Relaxed structures: Cu2GeS2Te

Films of Cu2GeS2Te with (100) faces were cut to different thicknesses. Each has the bulk's composition, and bare surfaces. Indices refer to the conventional cell of the ordered crystal (Imm2). The in-plane lattice was held at the bulk's, and all atoms relaxed.

Cu2GeS2Te (Imm2), relaxed in r2SCAN+rVV10:
{"group": "Imm2", "cell": {"a": 3.921, "b": 11.414, "c": 5.517}, "sites": [["Cu", "4d", 0, 0.3152, 0.0002], ["Ge", "2a", 0, 0, 0.9125], ["S", "4d", 0, 0.171, 0.713], ["Te", "2b", 0, 0.5, 0.7264]]}

The (100) surface of Cu2GeS2Te (Imm2), 3.9 Å film, relaxed in r2SCAN:
12
Lattice="5.5453 0 0 0 11.4652 0 0 0 14.9511" pbc="T T F"
Te 1.372 0 6.063
S 1.43 3.872 6.445
S 1.43 7.593 6.445
Cu 2.49 2.057 7.12
Cu 2.49 9.408 7.12
Ge 2.241 5.733 7.251
Ge 5.013 0 7.7
Cu 5.263 3.676 7.831
Cu 5.263 7.789 7.831
S 4.203 1.86 8.506
S 4.203 9.605 8.506
Te 4.145 5.733 8.889

The (100) surface of Cu2GeS2Te (Imm2), 3.9 Å film, relaxed in PBEsol:
12
Lattice="5.4918 0 0 0 11.3814 0 0 0 14.9511" pbc="T T F"
Te 1.372 0 6.08
S 1.413 3.808 6.418
S 1.413 7.573 6.418
Cu 2.478 2.034 7.134
Cu 2.478 9.348 7.134
Ge 2.189 5.691 7.243
Ge 4.934 0 7.708
Cu 5.224 3.657 7.817
Cu 5.224 7.724 7.817
S 4.159 1.882 8.533
S 4.159 9.499 8.533
Te 4.117 5.691 8.871

The (100) surface of Cu2GeS2Te (Imm2), 5.9 Å film, relaxed in r2SCAN:
18
Lattice="5.5453 0 0 0 11.4652 0 0 0 16.9022" pbc="T T F"
Te 1.213 0 6.243
S 1.261 3.786 6.345
S 1.261 7.679 6.345
Cu 2.464 2.076 7.072
Ge 1.956 5.733 7.105
Cu 2.464 9.389 7.072
Ge 5.414 0 8.451
S 4.189 1.948 8.451
Cu 0.333 3.566 8.451
Te 4.209 5.733 8.451
Cu 0.333 7.899 8.451
S 4.189 9.517 8.451
Cu 2.464 2.076 9.83
Ge 1.956 5.733 9.797
Cu 2.464 9.389 9.83
S 1.261 3.786 10.557
S 1.261 7.679 10.557
Te 1.213 0 10.659

The (100) surface of Cu2GeS2Te (Imm2), 5.9 Å film, relaxed in PBEsol:
18
Lattice="5.4918 0 0 0 11.3814 0 0 0 16.9022" pbc="T T F"
Te 1.211 0 6.241
S 1.229 3.728 6.346
S 1.229 7.653 6.346
Cu 2.433 2.059 7.094
Ge 1.936 5.691 7.097
Cu 2.433 9.323 7.094
Ge 5.366 0 8.451
S 4.155 1.962 8.451
Cu 0.354 3.554 8.451
Te 4.197 5.691 8.451
Cu 0.354 7.827 8.451
S 4.155 9.42 8.451
Cu 2.433 2.059 9.809
Ge 1.936 5.691 9.805
Cu 2.433 9.323 9.809
S 1.229 3.728 10.556
S 1.229 7.653 10.556
Te 1.211 0 10.661

The (100) surface of Cu2GeS2Te (Imm2), 7.8 Å film, relaxed in r2SCAN:
24
Lattice="5.5453 0 0 0 11.4652 0 0 0 18.8532" pbc="T T F"
Te 1.241 0 6.093
S 1.211 3.827 6.378
S 1.211 7.638 6.378
Cu 2.381 2.081 7.073
Ge 1.98 5.733 7.074
Cu 2.381 9.384 7.073
Ge 5.263 0 8.138
S 4.138 1.956 8.423
Cu 0.217 3.659 8.437
Cu 0.217 7.807 8.437
S 4.138 9.51 8.423
Te 4.075 5.733 8.575
Te 1.302 0 10.278
Cu 2.99 2.074 10.417
S 1.365 3.777 10.43
S 1.365 7.688 10.43
Cu 2.99 9.391 10.417
Ge 2.49 5.733 10.715
Ge 4.753 0 11.779
Cu 5.154 3.652 11.78
Cu 5.154 7.814 11.78
S 3.984 1.905 12.476
S 3.984 9.56 12.476
Te 4.014 5.733 12.76

The (100) surface of Cu2GeS2Te (Imm2), 7.8 Å film, relaxed in PBEsol:
24
Lattice="5.4918 0 0 0 11.3814 0 0 0 18.8532" pbc="T T F"
Te 1.266 0 6.106
S 1.18 3.774 6.377
S 1.18 7.607 6.377
Cu 2.349 2.073 7.115
Ge 1.904 5.691 7.147
Cu 2.349 9.308 7.115
Ge 5.221 0 8.143
S 4.102 1.97 8.439
Cu 0.236 3.642 8.436
Cu 0.236 7.739 8.436
S 4.102 9.411 8.439
Te 4.056 5.691 8.586
Te 1.31 0 10.267
Cu 2.981 2.048 10.417
S 1.356 3.72 10.414
S 1.356 7.661 10.414
Cu 2.981 9.333 10.417
Ge 2.475 5.691 10.71
Ge 4.65 0 11.706
Cu 5.095 3.618 11.738
Cu 5.095 7.764 11.738
S 3.926 1.916 12.476
S 3.926 9.465 12.476
Te 4.011 5.691 12.747

The (100) surface of Cu2GeS2Te (Imm2), 7.8 Å film, relaxed in r2SCAN+rVV10:
24
Lattice="5.5156 0 0 0 11.4136 0 0 0 18.8532" pbc="T T F"
Te 1.237 0 6.093
S 1.196 3.807 6.367
S 1.196 7.607 6.367
Cu 2.367 2.075 7.085
Ge 1.947 5.707 7.096
Cu 2.367 9.339 7.085
Ge 5.241 0 8.139
S 4.119 1.953 8.43
Cu 0.229 3.649 8.433
Cu 0.229 7.765 8.433
S 4.119 9.461 8.43
Te 4.054 5.707 8.577
Te 1.296 0 10.276
Cu 2.986 2.058 10.42
S 1.361 3.754 10.424
S 1.361 7.66 10.424
Cu 2.986 9.356 10.42
Ge 2.483 5.707 10.715
Ge 4.705 0 11.757
Cu 5.125 3.632 11.768
Cu 5.125 7.782 11.768
S 3.954 1.9 12.486
S 3.954 9.514 12.486
Te 3.995 5.707 12.76
